Relaxed structures: β-Al0.5In0.25Ga1.25O3/β-AlIn0.5Ga0.5O3 on β-Ga2O3(010)

Each layer is strained to the substrate's lattice, and an alloy is one ordered cell. In a superlattice, the layers' middles were held while the interfaces relaxed.

A superlattice of the two layers (Al21Ga24In11O84), relaxed in r2SCAN:
140
Lattice="5.809 0 0 -2.9251 11.8998 0 0 0 21.5324" pbc="T T T"
O 2.863 6.161 0.015
In -0.079 7.915 0.032
O 4.311 0.014 1.521
Al 1.303 1.741 1.513
O 1.459 3.71 1.527
O 4.326 3.881 1.515
Ga 0.02 4.862 1.541
Al 1.549 10.105 1.515
O -1.464 11.805 1.474
Ga 2.895 7.155 1.576
O 1.367 8.184 1.604
O -1.337 8.029 1.685
O 0.179 1.797 3.049
O 0.084 5.956 3.032
Ga -1.486 10.822 3.037
Ga 4.332 0.998 3.063
O 2.674 1.867 3.063
In 2.959 4.013 3.059
O 2.841 6.127 3.086
Ga -0.049 7.941 3.097
O 0.158 9.918 3.068
O 2.669 10.014 3.061
Al 1.295 1.771 4.582
O 1.455 3.748 4.582
O 4.354 3.93 4.582
Ga 0.035 4.939 4.582
Ga 2.918 7.194 4.582
O -1.253 7.994 4.582
O 1.321 8.135 4.582
Al 1.508 10.041 4.582
O -1.465 11.826 4.582
O 1.372 11.865 4.582
Ga 4.323 0.992 6.109
O 0.168 1.797 6.109
O 2.676 1.886 6.109
In 2.962 4.047 6.109
O 0.102 5.971 6.109
O 2.878 6.172 6.109
Ga -0.058 7.922 6.109
O 0.15 9.896 6.109
O 2.669 9.965 6.109
Ga -1.497 10.806 6.109
Al 1.296 1.762 7.638
O 1.452 3.743 7.638
O 4.356 3.932 7.638
Ga 0.037 4.944 7.646
Ga 2.921 7.182 7.637
O -1.254 7.985 7.617
O 1.331 8.142 7.641
Al 1.514 10.065 7.646
O -1.463 11.826 7.638
O 1.372 11.883 7.642
O 2.846 6.124 9.141
Ga -0.045 7.948 9.119
Ga 4.334 0.992 9.185
O 0.183 1.784 9.18
O 2.677 1.862 9.162
In 2.958 4.005 9.163
O 0.092 5.959 9.193
O 0.159 9.929 9.157
O 2.662 10.044 9.173
Ga -1.484 10.833 9.189
O -1.332 8.028 10.537
O 1.371 8.191 10.622
Al 1.299 1.735 10.727
O 1.46 3.696 10.709
O 4.331 3.886 10.704
Ga 0.027 4.863 10.685
Ga 2.897 7.156 10.653
Al 1.548 10.124 10.724
O 4.316 0.047 10.764
O -1.455 11.803 10.756
O 2.729 1.836 12.236
In 2.944 4.003 12.239
O 2.864 6.158 12.216
In -0.073 7.912 12.198
O 0.146 10.055 12.236
O 2.725 10.098 12.247
Al 4.338 1 12.262
O 0.15 1.748 12.256
O 0.1 5.798 12.271
Al -1.473 10.877 12.264
O 4.328 0.107 13.793
Al 1.295 1.708 13.791
O 1.464 3.651 13.79
O 4.3 3.838 13.792
Ga 0.012 4.781 13.798
Ga 2.872 7.126 13.789
O -1.413 8.07 13.776
O 1.412 8.243 13.782
Al 1.582 10.177 13.799
O -1.451 11.778 13.789
Al 4.345 0.993 15.337
O 0.162 1.731 15.337
O 2.725 1.809 15.337
In 2.934 3.96 15.337
O 0.07 5.792 15.337
O 2.814 6.107 15.337
In -0.05 7.94 15.337
O 0.159 10.091 15.337
O 2.722 10.169 15.337
Al -1.461 10.906 15.337
O 4.332 0.122 16.886
Al 1.294 1.701 16.886
O 1.455 3.648 16.886
O 4.3 3.84 16.886
Ga 0.01 4.788 16.886
Ga 2.874 7.112 16.886
O -1.416 8.06 16.886
O 1.428 8.252 16.886
Al 1.59 10.199 16.886
O -1.448 11.777 16.886
Al 4.345 1.004 18.418
O 0.16 1.741 18.427
O 2.723 1.813 18.437
In 2.934 3.974 18.428
O 0.064 5.792 18.426
O 2.817 6.118 18.441
In -0.056 7.93 18.438
O 0.159 10.078 18.42
O 2.731 10.141 18.422
Al -1.459 10.893 18.426
O 4.329 0.072 19.92
Al 1.308 1.712 19.96
O 1.465 3.665 19.961
O 4.296 3.833 19.976
Ga 0.006 4.778 19.967
Ga 2.87 7.133 19.983
O -1.419 8.082 19.993
O 1.407 8.24 19.986
Al 1.588 10.16 19.96
O -1.455 11.775 19.971
Ga 4.334 1.008 21.503
O 0.188 1.789 21.504
O 2.672 1.859 21.522
In 2.932 4.015 21.52
O 0.095 5.801 21.489
O 0.145 10.056 21.529
O 2.723 10.096 21.517
Al -1.474 10.877 21.499
